Relaxed structures: LaIrSbO

One point defect at a time was put into LaIrSbO: Ir-on-La antisite; Sb-on-Ir antisite. The perfect cell has 32 atoms. Its lattice was held, and the atoms relaxed.

LaIrSbO (P4/nmm), relaxed in r2SCAN+SOC:
{"group": "P4/nmm", "origin": 2, "cell": {"a": 4.218, "c": 9.036}, "sites": [["Ir", "2a", 0.25, 0.75, 0], ["La", "2c", 0.25, 0.25, 0.3718], ["O", "2b", 0.25, 0.75, 0.5], ["Sb", "2c", 0.25, 0.25, 0.8304]]}

A neutral Ir-on-La antisite in LaIrSbO (P4/nmm), 32-atom cell, relaxed in r2SCAN:
{"group": "I4mm", "cell": {"a": 8.442, "c": 18.045}, "sites": [["Ir", "2a", 0, 0, 0.2597], ["Ir", "8d", 0, 0.2493, 0.4993], ["Ir", "8d", 0, 0.2501, 0.9951], ["La", "2a", 0, 0, 0.6817], ["La", "4b", 0, 0.5, 0.184], ["La", "8c", 0.2497, 0.2497, 0.8113], ["O", "8d", 0, 0.2483, 0.2504], ["O", "8d", 0, 0.2505, 0.746], ["Sb", "2a", 0, 0, 0.4141], ["Sb", "2a", 0, 0, 0.9118], ["Sb", "4b", 0, 0.5, 0.4136], ["Sb", "8c", 0.2445, 0.2445, 0.0823]]}

A neutral Ir-on-La antisite in LaIrSbO (P4/nmm), 32-atom cell, relaxed in PBEsol:
{"group": "I4mm", "cell": {"a": 8.39, "c": 17.616}, "sites": [["Ir", "2a", 0, 0, 0.259], ["Ir", "8d", 0, 0.2501, 0.995], ["Ir", "8d", 0, 0.2501, 0.5001], ["La", "2a", 0, 0, 0.6811], ["La", "4b", 0, 0.5, 0.1832], ["La", "8c", 0.2499, 0.2499, 0.8119], ["O", "8d", 0, 0.2471, 0.2488], ["O", "8d", 0, 0.2505, 0.7463], ["Sb", "2a", 0, 0, 0.4133], ["Sb", "2a", 0, 0, 0.9091], ["Sb", "4b", 0, 0.5, 0.4109], ["Sb", "8c", 0.2435, 0.2435, 0.0853]]}

A neutral Ir-on-La antisite in LaIrSbO (P4/nmm), 32-atom cell, relaxed in r2SCAN+SOC:
{"group": "I4mm", "cell": {"a": 8.435, "c": 18.072}, "sites": [["Ir", "2a", 0, 0, 0.2597], ["Ir", "8d", 0, 0.2493, 0.4991], ["Ir", "8d", 0, 0.2501, 0.9951], ["La", "2a", 0, 0, 0.6816], ["La", "4b", 0, 0.5, 0.1841], ["La", "8c", 0.2494, 0.2494, 0.8115], ["O", "8d", 0, 0.2485, 0.2506], ["O", "8d", 0, 0.2503, 0.746], ["Sb", "2a", 0, 0, 0.4139], ["Sb", "2a", 0, 0, 0.9117], ["Sb", "4b", 0, 0.5, 0.4133], ["Sb", "8c", 0.2444, 0.2444, 0.0824]]}

A neutral Sb-on-Ir antisite in LaIrSbO (P4/nmm), 32-atom cell, relaxed in r2SCAN:
{"group": "I-4m2", "cell": {"a": 8.442, "c": 18.045}, "sites": [["Ir", "2b", 0, 0, 0.5], ["Ir", "4f", 0, 0.5, 0.5137], ["Ir", "8g", 0.247, 0.247, 0], ["La", "8i", 0, 0.2441, 0.3089], ["La", "8i", 0, 0.2554, 0.8174], ["O", "2c", 0, 0.5, 0.25], ["O", "2d", 0, 0.5, 0.75], ["O", "4e", 0, 0, 0.24], ["O", "8h", 0.2465, 0.2535, 0.75], ["Sb", "2a", 0, 0, 0], ["Sb", "8i", 0, 0.2396, 0.5864], ["Sb", "8i", 0, 0.2886, 0.0892]]}

A neutral Sb-on-Ir antisite in LaIrSbO (P4/nmm), 32-atom cell, relaxed in PBEsol:
{"group": "I-4m2", "cell": {"a": 8.39, "c": 17.616}, "sites": [["Ir", "2a", 0, 0, 0], ["Ir", "4f", 0, 0.5, 0.0134], ["Ir", "8g", 0.2475, 0.2475, 0.5], ["La", "8i", 0, 0.2436, 0.8095], ["La", "8i", 0, 0.2553, 0.3182], ["O", "2c", 0, 0.5, 0.25], ["O", "2d", 0, 0.5, 0.75], ["O", "4e", 0, 0, 0.2601], ["O", "8h", 0.2466, 0.2534, 0.25], ["Sb", "2b", 0, 0, 0.5], ["Sb", "8i", 0, 0.2398, 0.0891], ["Sb", "8i", 0, 0.2874, 0.5916]]}

A neutral Sb-on-Ir antisite in LaIrSbO (P4/nmm), 32-atom cell, relaxed in r2SCAN+SOC:
{"group": "I-4m2", "cell": {"a": 8.435, "c": 18.072}, "sites": [["Ir", "2b", 0, 0, 0.5], ["Ir", "4f", 0, 0.5, 0.5133], ["Ir", "8g", 0.2468, 0.2468, 0], ["La", "8i", 0, 0.2439, 0.3088], ["La", "8i", 0, 0.2555, 0.8174], ["O", "2c", 0, 0.5, 0.25], ["O", "2d", 0, 0.5, 0.75], ["O", "4e", 0, 0, 0.24], ["O", "8h", 0.2465, 0.2535, 0.75], ["Sb", "2a", 0, 0, 0], ["Sb", "8i", 0, 0.2398, 0.5866], ["Sb", "8i", 0, 0.2885, 0.0895]]}
